Relaxed structures from a DFT study of the fcc Rh(111) / C49 ZrSi2(001) junction

They can include metastable forms and reference structures, such as a clean host or a free molecule. Learned potentials proposed many of the starting structures, and made any amorphous part.

The stack (Rh84Si56Zr28), relaxed in r2SCAN under constraints:
168
Lattice="7.2429 0 0 -0.2539 14.9101 0 0 0 36" pbc="T T F"
Rh 3.043 0.594 6.5
Rh 0.472 1.471 6.5
Rh 5.144 2.348 6.5
Rh 2.573 3.225 6.5
Rh 0.001 4.102 6.5
Rh 4.673 4.979 6.5
Rh 2.102 5.856 6.5
Rh 6.773 6.733 6.5
Rh 4.202 7.61 6.5
Rh 1.631 8.488 6.5
Rh 6.303 9.365 6.5
Rh 3.731 10.242 6.5
Rh 1.16 11.119 6.5
Rh 5.832 11.996 6.5
Rh 3.26 12.873 6.5
Rh 0.689 13.75 6.5
Rh 5.361 14.627 6.5
Rh 1.5 0.3 8.685
Rh 6.172 1.177 8.685
Rh 3.601 2.054 8.685
Rh 1.03 2.931 8.685
Rh 5.701 3.808 8.685
Rh 3.13 4.685 8.685
Rh 0.559 5.562 8.685
Rh 5.23 6.439 8.685
Rh 2.659 7.316 8.685
Rh 0.088 8.193 8.685
Rh 4.76 9.07 8.685
Rh 2.188 9.947 8.685
Rh 6.86 10.825 8.685
Rh 4.289 11.702 8.685
Rh 1.717 12.579 8.685
Rh 6.389 13.456 8.685
Rh 3.818 14.333 8.685
Rh 7.206 -0.001 10.849
Rh 2.06 1.753 10.845
Rh 6.725 2.615 10.823
Rh 4.154 3.513 10.82
Rh 1.587 4.398 10.822
Rh 6.266 5.271 10.808
Rh 3.679 6.159 10.824
Rh 1.129 7.039 10.836
Rh 5.779 7.893 10.845
Rh 5.307 10.523 10.84
Rh 0.176 12.289 10.846
Rh 4.849 13.164 10.841
Rh 2.29 14.039 10.848
Rh 4.624 0.859 10.855
Rh 3.204 8.777 10.875
Rh 0.638 9.65 10.858
Rh 2.748 11.409 10.862
Rh 4.734 5.005 12.924
Rh 0.516 1.446 13.036
Rh 5.173 2.298 12.977
Rh 2.605 3.24 12.985
Rh 0.049 4.072 12.959
Rh 2.14 5.88 13.01
Rh 6.833 6.732 12.999
Rh 6.307 9.327 13.024
Rh 1.168 11.122 13.036
Rh 5.837 11.97 13.022
Rh 3.357 12.868 13.039
Rh 0.758 13.758 13.027
Rh 3.103 0.58 13.077
Rh 4.213 7.607 13.094
Rh 1.665 8.486 13.114
Rh 3.769 10.255 13.058
Rh 5.401 14.606 13.1
Rh 5.704 3.804 14.998
Rh 3.241 4.766 15.122
Rh 3.649 2.12 15.203
Rh 1.103 2.938 15.238
Rh 0.61 5.489 15.165
Rh 5.35 6.413 15.219
Rh 2.199 10.036 15.225
Rh 6.712 10.765 15.179
Rh 1.916 12.612 15.169
Rh 6.557 13.344 15.173
Rh 1.601 0.287 15.317
Rh 0.057 8.166 15.344
Rh 4.694 9.096 15.311
Rh 6.279 1.213 15.435
Rh 2.626 7.352 15.763
Rh 4.035 14.339 15.758
Zr 4.312 11.587 16.822
Si 4.178 6.126 17.11
Si 0.712 6.627 17.107
Si 6.209 9.306 17.125
Si 2.241 13.881 17.129
Si 6.071 14.305 17.129
Si 0.759 1.595 17.188
Si 4.608 1.646 17.231
Si 2.671 9.225 17.282
Zr 0.7 11.543 17.303
Zr 2.553 3.853 17.382
Zr 6.358 3.995 17.354
Si 0.751 9.331 19.047
Si 4.399 9.378 19.002
Si 2.548 12.312 19.03
Si 6.026 12.36 18.975
Si 2.666 1.762 19.125
Si 6.289 1.841 19.141
Si 4.423 4.814 19.074
Si 0.823 4.994 19.07
Zr 2.603 7.169 19.119
Zr 6.159 7.175 19.084
Zr 0.618 14.568 19.216
Zr 4.233 14.564 19.161
Si 4.397 6.32 20.942
Si 0.766 6.384 20.946
Si 2.542 9.305 20.928
Si 6.168 9.296 20.919
Zr 0.682 11.465 20.903
Zr 4.317 11.458 20.95
Si 0.853 1.83 20.958
Si 4.469 1.827 20.954
Zr 2.625 4.006 20.959
Zr 6.254 4.022 20.962
Si 2.464 13.731 20.967
Si 6.052 13.733 20.954
Si 2.668 1.843 22.807
Si 6.288 1.845 22.803
Si 0.807 4.831 22.794
Si 4.428 4.808 22.799
Zr 2.577 7.148 22.787
Zr 6.192 7.147 22.781
Si 0.734 9.317 22.782
Si 4.357 9.309 22.785
Si 2.488 12.236 22.802
Si 6.11 12.241 22.803
Zr 0.633 14.585 22.791
Zr 4.252 14.585 22.802
Si 0.847 1.83 24.647
Si 4.469 1.83 24.647
Zr 2.626 3.979 24.647
Zr 6.248 3.979 24.647
Si 0.77 6.323 24.647
Si 4.392 6.323 24.647
Si 2.531 9.285 24.647
Si 6.152 9.285 24.647
Zr 0.689 11.434 24.647
Zr 4.31 11.434 24.647
Si 2.454 13.778 24.647
Si 6.075 13.778 24.647
Si 2.666 1.838 26.489
Si 6.288 1.838 26.489
Si 0.806 4.801 26.489
Si 4.427 4.801 26.489
Zr 2.571 7.145 26.489
Zr 6.192 7.145 26.489
Si 0.729 9.293 26.489
Si 4.35 9.293 26.489
Si 2.489 12.256 26.489
Si 6.111 12.256 26.489
Zr 0.633 14.6 26.489
Zr 4.254 14.6 26.489
Si 0.847 1.83 28.331
Si 4.469 1.83 28.331
Zr 2.626 3.979 28.331
Zr 6.248 3.979 28.331
Si 0.77 6.323 28.331
Si 4.392 6.323 28.331
Si 2.531 9.285 28.331
Si 6.152 9.285 28.331
Zr 0.689 11.434 28.331
Zr 4.31 11.434 28.331
Si 2.454 13.778 28.331
Si 6.075 13.778 28.331

The stack (Rh85Si56Zr28), relaxed in r2SCAN under constraints:
169
Lattice="7.2429 0 0 -0.2539 14.9101 0 0 0 36" pbc="T T F"
Rh 3.043 0.594 6.5
Rh 0.472 1.471 6.5
Rh 5.144 2.348 6.5
Rh 2.573 3.225 6.5
Rh 0.001 4.102 6.5
Rh 4.673 4.979 6.5
Rh 2.102 5.856 6.5
Rh 6.773 6.733 6.5
Rh 4.202 7.61 6.5
Rh 1.631 8.488 6.5
Rh 6.303 9.365 6.5
Rh 3.731 10.242 6.5
Rh 1.16 11.119 6.5
Rh 5.832 11.996 6.5
Rh 3.26 12.873 6.5
Rh 0.689 13.75 6.5
Rh 5.361 14.627 6.5
Rh 1.5 0.3 8.685
Rh 6.172 1.177 8.685
Rh 3.601 2.054 8.685
Rh 1.03 2.931 8.685
Rh 5.701 3.808 8.685
Rh 3.13 4.685 8.685
Rh 0.559 5.562 8.685
Rh 5.23 6.439 8.685
Rh 2.659 7.316 8.685
Rh 0.088 8.193 8.685
Rh 4.76 9.07 8.685
Rh 2.188 9.947 8.685
Rh 6.86 10.825 8.685
Rh 4.289 11.702 8.685
Rh 1.717 12.579 8.685
Rh 6.389 13.456 8.685
Rh 3.818 14.333 8.685
Rh 6.724 2.619 10.831
Rh 4.155 3.515 10.833
Rh 1.591 4.399 10.836
Rh 6.266 5.269 10.822
Rh 3.68 6.157 10.839
Rh 5.311 10.514 10.824
Rh 2.742 11.403 10.833
Rh 0.19 12.286 10.827
Rh 4.85 13.165 10.826
Rh 2.281 14.052 10.833
Rh 7.201 0.003 10.855
Rh 4.627 0.867 10.853
Rh 2.058 1.757 10.851
Rh 1.131 7.034 10.851
Rh 5.784 7.887 10.855
Rh 3.205 8.762 10.866
Rh 0.64 9.643 10.857
Rh 5.918 11.98 12.944
Rh 0.505 1.451 13.049
Rh 5.176 2.3 12.996
Rh 2.607 3.232 13.017
Rh 0.054 4.074 12.979
Rh 4.728 5.007 12.955
Rh 2.142 5.87 13.041
Rh 6.837 6.729 13.028
Rh 6.318 9.319 13.024
Rh 3.764 10.228 12.996
Rh 1.192 11.107 13.03
Rh 3.294 12.897 12.968
Rh 0.75 13.757 13.028
Rh 3.104 0.585 13.065
Rh 4.227 7.604 13.118
Rh 1.681 8.479 13.126
Rh 5.39 14.618 13.107
Rh 5.718 3.805 15.017
Rh 4.366 11.774 14.978
Rh 3.661 2.101 15.24
Rh 3.234 4.75 15.175
Rh 0.608 5.486 15.21
Rh 6.817 10.788 15.195
Rh 1.837 12.614 15.243
Rh 6.522 13.384 15.187
Rh 1.598 0.298 15.276
Rh 1.091 2.925 15.285
Rh 5.341 6.441 15.289
Rh 0.089 8.195 15.345
Rh 2.235 10.027 15.287
Rh 4.739 9.117 15.356
Rh 6.27 1.204 15.515
Rh 2.624 7.345 15.828
Rh 4.001 14.338 16.027
Si 0.616 6.666 17.13
Si 0.741 1.477 17.222
Si 4.134 6.054 17.161
Si 6.187 9.233 17.206
Si 2.057 13.921 17.198
Si 6.084 14.209 17.238
Si 4.529 1.578 17.32
Zr 2.503 3.778 17.434
Zr 6.294 3.887 17.404
Si 2.551 9.168 17.401
Zr 4.207 11.417 17.397
Zr 0.64 11.484 17.421
Si 4.364 4.741 19.145
Si 0.754 4.894 19.139
Si 0.677 9.25 19.149
Si 2.605 1.707 19.225
Si 6.216 1.768 19.236
Zr 2.526 7.057 19.203
Zr 6.106 7.07 19.188
Si 4.313 9.226 19.154
Si 2.407 12.312 19.198
Si 6.022 12.313 19.156
Zr 4.168 14.496 19.274
Zr 0.542 14.519 19.352
Si 4.329 6.231 21.038
Si 0.703 6.277 21.038
Si 2.476 9.207 21.03
Si 6.099 9.202 21.027
Si 0.785 1.772 21.066
Si 4.404 1.752 21.055
Zr 2.557 3.932 21.05
Zr 6.188 3.945 21.056
Zr 0.616 11.384 21.05
Zr 4.245 11.376 21.06
Si 2.394 13.685 21.107
Si 5.986 13.678 21.096
Si 2.601 1.774 22.915
Si 6.221 1.776 22.912
Si 0.741 4.743 22.901
Si 4.361 4.727 22.903
Zr 2.511 7.058 22.893
Zr 6.127 7.056 22.887
Si 0.667 9.224 22.892
Si 4.29 9.22 22.894
Si 2.424 12.16 22.921
Si 6.04 12.16 22.922
Zr 0.565 14.514 22.913
Zr 4.185 14.515 22.922
Si 0.781 1.749 24.758
Si 4.403 1.749 24.758
Zr 2.561 3.898 24.758
Zr 6.182 3.898 24.758
Si 0.704 6.242 24.758
Si 4.326 6.242 24.758
Si 2.465 9.204 24.758
Si 6.087 9.204 24.758
Zr 0.623 11.353 24.758
Zr 4.244 11.353 24.758
Si 2.388 13.697 24.758
Si 6.009 13.697 24.758
Si 2.6 1.757 26.6
Si 6.222 1.757 26.6
Si 0.74 4.72 26.6
Si 4.361 4.72 26.6
Zr 2.505 7.064 26.6
Zr 6.126 7.064 26.6
Si 0.663 9.212 26.6
Si 4.284 9.212 26.6
Si 2.424 12.175 26.6
Si 6.045 12.175 26.6
Zr 0.567 14.519 26.6
Zr 4.189 14.519 26.6
Si 0.781 1.749 28.441
Si 4.403 1.749 28.441
Zr 2.561 3.898 28.441
Zr 6.182 3.898 28.441
Si 0.704 6.242 28.441
Si 4.326 6.242 28.441
Si 2.465 9.204 28.441
Si 6.087 9.204 28.441
Zr 0.623 11.353 28.441
Zr 4.244 11.353 28.441
Si 2.388 13.697 28.441
Si 6.009 13.697 28.441

The stack (Rh85Si56Zr28), relaxed in r2SCAN under constraints:
169
Lattice="7.2429 0 0 -0.2539 14.9101 0 0 0 36" pbc="T T F"
Rh 3.043 0.594 6.5
Rh 0.472 1.471 6.5
Rh 5.144 2.348 6.5
Rh 2.573 3.225 6.5
Rh 0.001 4.102 6.5
Rh 4.673 4.979 6.5
Rh 2.102 5.856 6.5
Rh 6.773 6.733 6.5
Rh 4.202 7.61 6.5
Rh 1.631 8.488 6.5
Rh 6.303 9.365 6.5
Rh 3.731 10.242 6.5
Rh 1.16 11.119 6.5
Rh 5.832 11.996 6.5
Rh 3.26 12.873 6.5
Rh 0.689 13.75 6.5
Rh 5.361 14.627 6.5
Rh 1.5 0.3 8.685
Rh 6.172 1.177 8.685
Rh 3.601 2.054 8.685
Rh 1.03 2.931 8.685
Rh 5.701 3.808 8.685
Rh 3.13 4.685 8.685
Rh 0.559 5.562 8.685
Rh 5.23 6.439 8.685
Rh 2.659 7.316 8.685
Rh 0.088 8.193 8.685
Rh 4.76 9.07 8.685
Rh 2.188 9.947 8.685
Rh 6.86 10.825 8.685
Rh 4.289 11.702 8.685
Rh 1.717 12.579 8.685
Rh 6.389 13.456 8.685
Rh 3.818 14.333 8.685
Rh 7.2 0.01 10.834
Rh 4.628 0.886 10.841
Rh 6.724 2.62 10.845
Rh 1.584 4.383 10.832
Rh 6.261 5.265 10.831
Rh 3.694 6.157 10.829
Rh 1.125 7.031 10.825
Rh 5.786 7.901 10.836
Rh 0.174 12.273 10.831
Rh 4.843 13.159 10.832
Rh 2.285 14.045 10.829
Rh 2.054 1.761 10.85
Rh 4.154 3.51 10.851
Rh 3.221 8.783 10.861
Rh 0.649 9.642 10.86
Rh 5.315 10.518 10.852
Rh 2.736 11.398 10.859
Rh 3.08 0.602 13.041
Rh 2.596 3.209 13.041
Rh 0.023 4.041 12.98
Rh 4.7 4.99 13.012
Rh 2.171 5.858 12.976
Rh 6.848 6.746 12.957
Rh 4.243 7.616 13.045
Rh 1.191 11.068 13.04
Rh 5.862 11.975 12.985
Rh 3.286 12.873 13.021
Rh 0.78 13.756 12.954
Rh 5.401 14.639 12.997
Rh 0.501 1.479 13.091
Rh 5.179 2.336 13.056
Rh 1.704 8.506 13.104
Rh 6.35 9.349 13.059
Rh 3.762 10.237 13.088
Rh 0.598 5.495 14.981
Rh 6.471 13.449 15.005
Rh 1.549 0.23 15.242
Rh 5.712 3.859 15.183
Rh 3.144 4.687 15.235
Rh 5.346 6.475 15.199
Rh 4.367 11.8 15.225
Rh 1.708 12.539 15.175
Rh 3.615 2.054 15.281
Rh 2.719 7.245 15.281
Rh 0.196 8.126 15.35
Rh 4.878 9.058 15.336
Rh 6.841 10.813 15.289
Rh 3.832 14.352 15.294
Rh 6.175 1.128 15.521
Rh 2.33 9.925 15.833
Rh 0.963 2.912 16.02
Si 4.327 10.575 17.117
Si 0.823 11.224 17.147
Si 4.461 0.886 17.246
Si 6.119 3.05 17.248
Si 2.903 3.366 17.179
Si 6.011 8.05 17.233
Si 0.677 0.79 17.314
Zr 4.324 5.792 17.439
Zr 0.728 5.862 17.399
Si 2.388 8.104 17.396
Zr 5.907 13.395 17.41
Zr 2.462 13.489 17.45
Si 4.206 12.381 19.148
Si 0.589 12.527 19.145
Si 6.23 0.596 19.245
Si 2.606 0.657 19.229
Si 2.537 4.965 19.196
Si 6.175 4.956 19.167
Si 0.634 8.049 19.159
Si 4.269 8.027 19.155
Zr 2.427 10.218 19.206
Zr 6.084 10.207 19.193
Zr 0.786 2.773 19.277
Zr 4.407 2.762 19.357
Si 2.473 8.07 21.037
Si 6.092 8.075 21.032
Si 0.623 11.046 21.042
Si 4.248 10.998 21.045
Si 0.8 0.612 21.06
Si 4.42 0.595 21.071
Si 2.555 3.596 21.111
Si 6.209 3.594 21.103
Zr 0.706 5.9 21.067
Zr 4.332 5.891 21.056
Zr 2.395 13.343 21.055
Zr 6.008 13.33 21.062
Si 2.604 0.592 22.92
Si 6.228 0.59 22.917
Zr 0.767 2.76 22.927
Zr 4.386 2.761 22.918
Si 2.526 5.118 22.927
Si 6.153 5.115 22.927
Si 0.661 8.057 22.9
Si 4.284 8.052 22.898
Zr 2.441 10.218 22.897
Zr 6.068 10.221 22.892
Si 0.591 12.549 22.909
Si 4.211 12.533 22.907
Si 0.803 0.617 24.764
Si 4.424 0.617 24.764
Si 2.563 3.58 24.764
Si 6.185 3.58 24.764
Zr 0.707 5.923 24.764
Zr 4.328 5.923 24.764
Si 2.486 8.072 24.764
Si 6.108 8.072 24.764
Si 0.626 11.035 24.764
Si 4.247 11.035 24.764
Zr 2.391 13.378 24.764
Zr 6.012 13.378 24.764
Si 2.605 0.609 26.605
Si 6.226 0.609 26.605
Zr 0.763 2.758 26.605
Zr 4.384 2.758 26.605
Si 2.528 5.101 26.605
Si 6.149 5.101 26.605
Si 0.667 8.064 26.605
Si 4.289 8.064 26.605
Zr 2.446 10.213 26.605
Zr 6.068 10.213 26.605
Si 0.59 12.556 26.605
Si 4.212 12.556 26.605
Si 0.803 0.617 28.447
Si 4.424 0.617 28.447
Si 2.563 3.58 28.447
Si 6.185 3.58 28.447
Zr 0.707 5.923 28.447
Zr 4.328 5.923 28.447
Si 2.486 8.072 28.447
Si 6.108 8.072 28.447
Si 0.626 11.035 28.447
Si 4.247 11.035 28.447
Zr 2.391 13.378 28.447
Zr 6.012 13.378 28.447

The stack (Rh83Si56Zr28), relaxed in r2SCAN under constraints:
167
Lattice="7.2429 0 0 -0.2539 14.9101 0 0 0 36" pbc="T T F"
Rh 3.043 0.594 6.5
Rh 0.472 1.471 6.5
Rh 5.144 2.348 6.5
Rh 2.573 3.225 6.5
Rh 0.001 4.102 6.5
Rh 4.673 4.979 6.5
Rh 2.102 5.856 6.5
Rh 6.773 6.733 6.5
Rh 4.202 7.61 6.5
Rh 1.631 8.488 6.5
Rh 6.303 9.365 6.5
Rh 3.731 10.242 6.5
Rh 1.16 11.119 6.5
Rh 5.832 11.996 6.5
Rh 3.26 12.873 6.5
Rh 0.689 13.75 6.5
Rh 5.361 14.627 6.5
Rh 1.5 0.3 8.685
Rh 6.172 1.177 8.685
Rh 3.601 2.054 8.685
Rh 1.03 2.931 8.685
Rh 5.701 3.808 8.685
Rh 3.13 4.685 8.685
Rh 0.559 5.562 8.685
Rh 5.23 6.439 8.685
Rh 2.659 7.316 8.685
Rh 0.088 8.193 8.685
Rh 4.76 9.07 8.685
Rh 2.188 9.947 8.685
Rh 6.86 10.825 8.685
Rh 4.289 11.702 8.685
Rh 1.717 12.579 8.685
Rh 6.389 13.456 8.685
Rh 3.818 14.333 8.685
Rh 2.076 1.748 10.843
Rh 6.73 2.631 10.84
Rh 1.578 4.373 10.848
Rh 3.675 6.131 10.844
Rh 1.105 7.006 10.818
Rh 5.771 7.897 10.818
Rh 3.219 8.786 10.818
Rh 0.642 9.663 10.812
Rh 5.299 10.551 10.836
Rh 6.965 14.905 10.81
Rh 4.638 0.881 10.853
Rh 4.172 3.51 10.863
Rh 6.247 5.246 10.851
Rh 2.741 11.425 10.859
Rh 0.162 12.271 10.87
Rh 4.848 13.156 10.858
Rh 2.285 14.041 10.851
Rh 1.685 8.469 12.931
Rh 6.335 9.39 12.926
Rh 0.501 1.447 12.964
Rh 2.607 3.218 13.026
Rh 2.1 5.818 13.013
Rh 6.789 6.687 12.973
Rh 4.207 7.608 12.99
Rh 3.759 10.265 13.027
Rh 0.742 13.718 12.996
Rh 5.45 14.613 12.968
Rh 3.093 0.569 13.093
Rh 5.22 2.341 13.065
Rh 0.012 4.071 13.094
Rh 4.722 4.969 13.089
Rh 1.176 11.12 13.089
Rh 5.87 11.976 13.143
Rh 3.324 12.864 13.094
Rh 0.118 8.264 14.935
Rh 4.882 9.219 15.137
Rh 7.205 0.037 15.178
Rh 3.723 2.09 15.178
Rh 1.149 2.609 15.194
Rh 3.13 4.691 15.229
Rh 5.26 6.581 15.206
Rh 2.62 7.297 15.221
Rh 2.274 9.858 15.171
Rh 4.273 14.541 15.206
Rh 0.548 5.583 15.424
Rh 1.899 13.367 15.388
Rh -0.105 11.279 15.641
Rh 4.133 11.788 15.652
Rh 5.741 3.823 15.929
Si 1.99 11.439 16.787
Si -0.054 13.335 16.834
Zr 2.177 0.791 16.998
Zr 5.785 1.103 17.037
Si 5.54 10.444 17.033
Si 3.736 3.378 17.108
Si 0.535 3.675 17.08
Si 2.173 5.817 17.159
Si 3.755 13.546 17.219
Si 5.873 5.875 17.291
Zr 0.339 8.12 17.337
Zr 3.892 8.125 17.332
Si 0.395 1.683 18.956
Si 3.949 1.67 18.976
Si 5.706 9.125 19.031
Si 2.083 9.217 18.989
Zr 0.215 11.433 18.986
Zr 3.831 11.427 19.017
Si 1.985 13.597 19.019
Si 5.633 13.603 18.957
Si 0.318 6.043 19.143
Si 3.958 6.02 19.099
Zr 2.146 3.913 19.238
Zr 5.771 3.869 19.152
Si 0.16 13.53 20.849
Zr 2.192 0.789 20.883
Zr 5.824 0.785 20.864
Si 0.336 3.039 20.938
Si 3.983 3.045 20.945
Si 2.129 6.084 20.946
Si 5.744 6.059 20.929
Zr 0.284 8.26 20.921
Zr 3.889 8.257 20.908
Si 2.033 10.592 20.878
Si 5.664 10.596 20.881
Si 3.785 13.533 20.857
Si 5.694 9.064 22.744
Zr 0.215 11.387 22.728
Zr 3.838 11.388 22.73
Si 1.995 13.548 22.745
Si 5.615 13.55 22.736
Si 0.376 1.549 22.767
Si 4.011 1.549 22.764
Zr 2.154 3.906 22.76
Zr 5.773 3.909 22.771
Si 0.313 6.083 22.768
Si 3.934 6.082 22.771
Si 2.073 9.067 22.753
Zr 2.207 0.76 24.604
Zr 5.829 0.76 24.604
Si 0.351 3.103 24.604
Si 3.972 3.103 24.604
Si 2.112 6.066 24.604
Si 5.733 6.066 24.604
Zr 0.269 8.215 24.604
Zr 3.891 8.215 24.604
Si 2.035 10.558 24.604
Si 5.656 10.558 24.604
Si 0.174 13.521 24.604
Si 3.795 13.521 24.604
Si 0.386 1.582 26.446
Si 4.008 1.582 26.446
Zr 2.151 3.925 26.446
Zr 5.773 3.925 26.446
Si 0.309 6.074 26.446
Si 3.931 6.074 26.446
Si 2.07 9.037 26.446
Si 5.692 9.037 26.446
Zr 0.214 11.38 26.446
Zr 3.835 11.38 26.446
Si 1.993 13.529 26.446
Si 5.614 13.529 26.446
Zr 2.207 0.76 28.288
Zr 5.829 0.76 28.288
Si 0.351 3.103 28.288
Si 3.972 3.103 28.288
Si 2.112 6.066 28.288
Si 5.733 6.066 28.288
Zr 0.269 8.215 28.288
Zr 3.891 8.215 28.288
Si 2.035 10.558 28.288
Si 5.656 10.558 28.288
Si 0.174 13.521 28.288
Si 3.795 13.521 28.288

The stack (Rh85Si58Zr29), relaxed in r2SCAN under constraints:
172
Lattice="7.2429 0 0 -0.2539 14.9101 0 0 0 36" pbc="T T F"
Rh 3.043 0.594 6.5
Rh 0.472 1.471 6.5
Rh 5.144 2.348 6.5
Rh 2.573 3.225 6.5
Rh 0.001 4.102 6.5
Rh 4.673 4.979 6.5
Rh 2.102 5.856 6.5
Rh 6.773 6.733 6.5
Rh 4.202 7.61 6.5
Rh 1.631 8.488 6.5
Rh 6.303 9.365 6.5
Rh 3.731 10.242 6.5
Rh 1.16 11.119 6.5
Rh 5.832 11.996 6.5
Rh 3.26 12.873 6.5
Rh 0.689 13.75 6.5
Rh 5.361 14.627 6.5
Rh 1.5 0.3 8.685
Rh 6.172 1.177 8.685
Rh 3.601 2.054 8.685
Rh 1.03 2.931 8.685
Rh 5.701 3.808 8.685
Rh 3.13 4.685 8.685
Rh 0.559 5.562 8.685
Rh 5.23 6.439 8.685
Rh 2.659 7.316 8.685
Rh 0.088 8.193 8.685
Rh 4.76 9.07 8.685
Rh 2.188 9.947 8.685
Rh 6.86 10.825 8.685
Rh 4.289 11.702 8.685
Rh 1.717 12.579 8.685
Rh 6.389 13.456 8.685
Rh 3.818 14.333 8.685
Rh 7.197 0.011 10.843
Rh 4.64 0.884 10.844
Rh 6.729 2.64 10.836
Rh 4.168 3.505 10.848
Rh 1.581 4.379 10.832
Rh 6.251 5.259 10.832
Rh 3.687 6.136 10.84
Rh 1.121 7.018 10.821
Rh 5.79 7.9 10.818
Rh 3.229 8.785 10.832
Rh 0.649 9.661 10.835
Rh 5.319 10.544 10.836
Rh 0.166 12.281 10.844
Rh 2.274 14.034 10.843
Rh 2.051 1.762 10.854
Rh 2.736 11.406 10.851
Rh 4.844 13.164 10.871
Rh 3.112 0.59 12.997
Rh 5.2 2.336 13.049
Rh 2.622 3.22 13.036
Rh 0.047 4.092 13.025
Rh 4.717 4.96 13.046
Rh 2.134 5.827 12.989
Rh 6.792 6.733 12.968
Rh 4.258 7.612 12.986
Rh 1.716 8.508 12.961
Rh 6.342 9.369 12.988
Rh 3.77 10.251 13.048
Rh 0.718 13.741 12.985
Rh 5.406 14.633 13.049
Rh 0.491 1.485 13.052
Rh 1.197 11.102 13.085
Rh 5.884 11.976 13.067
Rh 3.285 12.844 13.054
Rh 1.486 0.305 15.121
Rh 0.562 5.587 15.148
Rh 2.701 7.25 15.123
Rh 0.158 8.17 15.075
Rh 4.821 9.034 15.226
Rh 3.825 14.248 15.249
Rh 3.683 2.07 15.281
Rh 5.766 3.808 15.322
Rh 3.205 4.705 15.322
Rh 5.304 6.414 15.3
Rh 1.664 12.584 15.256
Rh 6.403 13.453 15.31
Rh 1.119 2.99 15.394
Rh 6.928 10.755 15.413
Rh 4.402 11.685 15.358
Rh 2.292 10.002 15.568
Rh 6.281 1.188 15.812
Si 2.902 0.512 16.88
Si 1.663 8.133 16.939
Si 3.925 7.356 17.057
Si 0.385 14.501 17.147
Si 2.683 3.135 17.19
Si 4.164 10.175 17.226
Si 5.001 14.444 17.216
Si 7.039 3.024 17.318
Si 4.828 2.102 17.435
Zr 6.331 8.406 17.366
Zr 1.219 5.294 17.616
Si 1.1 10.391 17.611
Zr 2.799 12.522 17.621
Zr 4.874 4.919 17.688
Zr 6.348 12.129 17.689
Si 6.568 6.166 19.349
Zr 6.636 0.77 19.374
Si 1.225 2.981 19.381
Si 3.01 6.016 19.41
Si 0.95 13.449 19.353
Si 4.619 13.396 19.393
Zr 3.061 0.746 19.48
Si 2.849 10.41 19.493
Zr 1.169 8.2 19.62
Si 6.523 10.253 19.642
Si 4.83 2.926 19.674
Zr 4.636 8.227 19.662
Si 2.967 2.911 21.295
Si 6.665 2.909 21.282
Zr 1.148 5.082 21.28
Zr 4.785 5.095 21.297
Si 1.067 10.376 21.349
Si 4.649 10.397 21.346
Zr 6.447 12.535 21.273
Zr 2.806 12.568 21.297
Si 0.947 14.864 21.267
Si 4.631 14.854 21.276
Si 2.913 7.342 21.381
Si 6.542 7.381 21.366
Zr 3.032 0.762 23.129
Zr 6.66 0.763 23.147
Si 1.003 13.358 23.15
Si 1.195 2.923 23.175
Si 4.819 2.922 23.162
Si 2.951 5.838 23.183
Si 6.582 5.866 23.177
Zr 1.1 8.215 23.187
Zr 4.714 8.217 23.182
Si 2.874 10.391 23.193
Si 6.495 10.382 23.186
Si 4.631 13.346 23.151
Si 2.993 2.907 25.017
Si 6.614 2.907 25.017
Zr 1.15 5.055 25.017
Zr 4.772 5.055 25.017
Si 2.916 7.399 25.017
Si 6.537 7.399 25.017
Si 1.055 10.362 25.017
Si 4.676 10.362 25.017
Zr 2.834 12.51 25.017
Zr 6.456 12.51 25.017
Si 0.978 14.854 25.017
Si 4.599 14.854 25.017
Zr 3.032 0.766 26.858
Zr 6.654 0.766 26.858
Si 1.19 2.914 26.858
Si 4.812 2.914 26.858
Si 2.951 5.877 26.858
Si 6.573 5.877 26.858
Zr 1.095 8.221 26.858
Zr 4.716 8.221 26.858
Si 2.874 10.37 26.858
Si 6.496 10.37 26.858
Si 1.013 13.332 26.858
Si 4.635 13.332 26.858
Si 2.993 2.907 28.7
Si 6.614 2.907 28.7
Zr 1.15 5.055 28.7
Zr 4.772 5.055 28.7
Si 2.916 7.399 28.7
Si 6.537 7.399 28.7
Si 1.055 10.362 28.7
Si 4.676 10.362 28.7
Zr 2.834 12.51 28.7
Zr 6.456 12.51 28.7
Si 0.978 14.854 28.7
Si 4.599 14.854 28.7
